Relaxed structures from a DFT study of Cl2 adsorbed on bare Si(100), with buckled dimers (p(2×2))

They can include metastable forms and reference structures, such as a clean host or a free molecule. Learned potentials proposed many of the starting structures, and made any amorphous part.

A slab (Cl2H16Si56), relaxed in r2SCAN+rVV10 with the first 32 atoms held:
74
Lattice="10.8715 0 0 0 10.8715 0 0 0 26" pbc="T T F"
H 0.814 0.797 5.007
H 6.227 0.815 5
H 1.92 1.904 5.007
H 7.338 1.927 5
H 3.515 3.532 5.007
H 8.969 3.509 5
H 4.622 4.638 5.007
H 10.08 4.62 5
H 6.25 6.233 5.007
H 0.791 6.251 5
H 7.356 7.339 5.007
H 1.903 7.362 5
H 3.533 8.945 5
H 8.951 8.968 5.007
H 4.644 10.056 5
H 10.057 10.074 5.007
Si 0 0 5.929
Si 5.436 0 5.929
Si 2.718 2.718 5.929
Si 8.154 2.718 5.929
Si 0 5.436 5.929
Si 5.436 5.436 5.929
Si 2.718 8.154 5.929
Si 8.154 8.154 5.929
Si 4.077 1.359 7.287
Si 9.513 1.359 7.287
Si 1.359 4.077 7.287
Si 6.795 4.077 7.287
Si 4.077 6.795 7.287
Si 9.513 6.795 7.287
Si 1.359 9.513 7.287
Si 6.795 9.513 7.287
Si 8.144 0.01 8.646
Si 5.477 2.682 8.645
Si 10.827 2.763 8.642
Si 2.708 5.446 8.646
Si 8.174 5.416 8.64
Si 0.036 8.113 8.645
Si 5.392 8.198 8.638
Si 2.725 10.865 8.647
Si 1.334 1.384 9.908
Si 4.099 4.064 9.918
Si 6.78 6.809 9.881
Si 9.525 9.49 9.918
Si 6.82 1.348 10.091
Si 9.499 4.091 10.106
Si 1.37 6.77 10.091
Si 4.058 9.532 10.093
Si 0.001 0 11.24
Si 2.718 2.717 11.24
Si 5.475 5.426 11.22
Si 8.164 8.114 11.22
Si 5.43 0.016 11.488
Si 8.155 2.713 11.515
Si 0.006 5.435 11.514
Si 2.702 8.16 11.488
Si 4.169 6.744 12.708
Si 6.846 9.421 12.707
Si 9.67 1.366 12.779
Si 4.08 1.506 12.769
Si 1.353 3.92 12.779
Si 6.675 4.109 12.752
Si 9.48 6.914 12.752
Si 1.213 9.509 12.769
Si 2.024 0.694 13.506
Si 3.433 4.675 13.497
Si 8.915 10.158 13.496
Si 7.698 5.892 13.908
Si 5.991 7.599 13.933
Si 0.452 2.267 14.232
Si 5.034 3.15 14.197
Si 10.439 8.555 14.197
Cl 8.188 5.401 15.859
Cl 5.46 8.129 15.864

A slab (Cl2H16Si56), relaxed in r2SCAN+rVV10 with the first 32 atoms held:
74
Lattice="10.8715 0 0 0 10.8715 0 0 0 26" pbc="T T F"
H 0.81 0.8 5.01
H 6.23 0.82 5
H 1.92 1.9 5.01
H 7.34 1.93 5
H 3.52 3.53 5.01
H 8.97 3.51 5
H 4.62 4.64 5.01
H 10.08 4.62 5
H 0.79 6.25 5
H 6.25 6.23 5.01
H 7.36 7.34 5.01
H 1.9 7.36 5
H 3.53 8.94 5
H 8.95 8.97 5.01
H 4.64 10.06 5
H 10.06 10.07 5.01
Si 0 0 5.93
Si 5.44 0 5.93
Si 2.72 2.72 5.93
Si 8.15 2.72 5.93
Si 0 5.44 5.93
Si 5.44 5.44 5.93
Si 2.72 8.15 5.93
Si 8.15 8.15 5.93
Si 4.08 1.36 7.29
Si 9.51 1.36 7.29
Si 1.36 4.08 7.29
Si 6.8 4.08 7.29
Si 4.08 6.8 7.29
Si 9.51 6.8 7.29
Si 1.36 9.51 7.29
Si 6.8 9.51 7.29
Si 8.135 0.02 8.64
Si 5.482 2.677 8.638
Si 10.832 2.751 8.647
Si 2.717 5.443 8.65
Si 0.048 8.107 8.641
Si 5.406 8.197 8.65
Si 2.721 10.859 8.649
Si 8.169 5.436 8.652
Si 1.345 1.381 9.932
Si 4.109 4.05 9.911
Si 6.776 6.813 9.935
Si 9.53 9.5 9.879
Si 6.809 1.347 10.098
Si 9.498 4.096 10.085
Si 1.381 6.774 10.096
Si 4.059 9.531 10.085
Si 2.719 2.726 11.25
Si 8.179 8.184 11.237
Si 10.847 10.851 11.236
Si 5.433 5.438 11.253
Si 5.401 0.025 11.492
Si 8.132 2.754 11.491
Si 0.033 5.396 11.492
Si 2.758 8.123 11.492
Si 9.645 1.416 12.737
Si 9.481 6.843 12.717
Si 6.736 9.382 12.739
Si 1.311 9.545 12.718
Si 4.097 1.538 12.792
Si 1.44 3.962 12.762
Si 6.618 4.056 12.795
Si 4.192 6.716 12.762
Si 2.032 0.756 13.486
Si 7.399 6.12 13.487
Si 8.687 10.338 13.505
Si 3.263 4.893 13.947
Si 10.349 8.675 13.905
Si 0.446 2.309 14.166
Si 5.845 7.708 14.166
Si 4.979 3.175 14.277
Cl 2.587 5.57 15.801
Cl 10.657 8.369 15.922
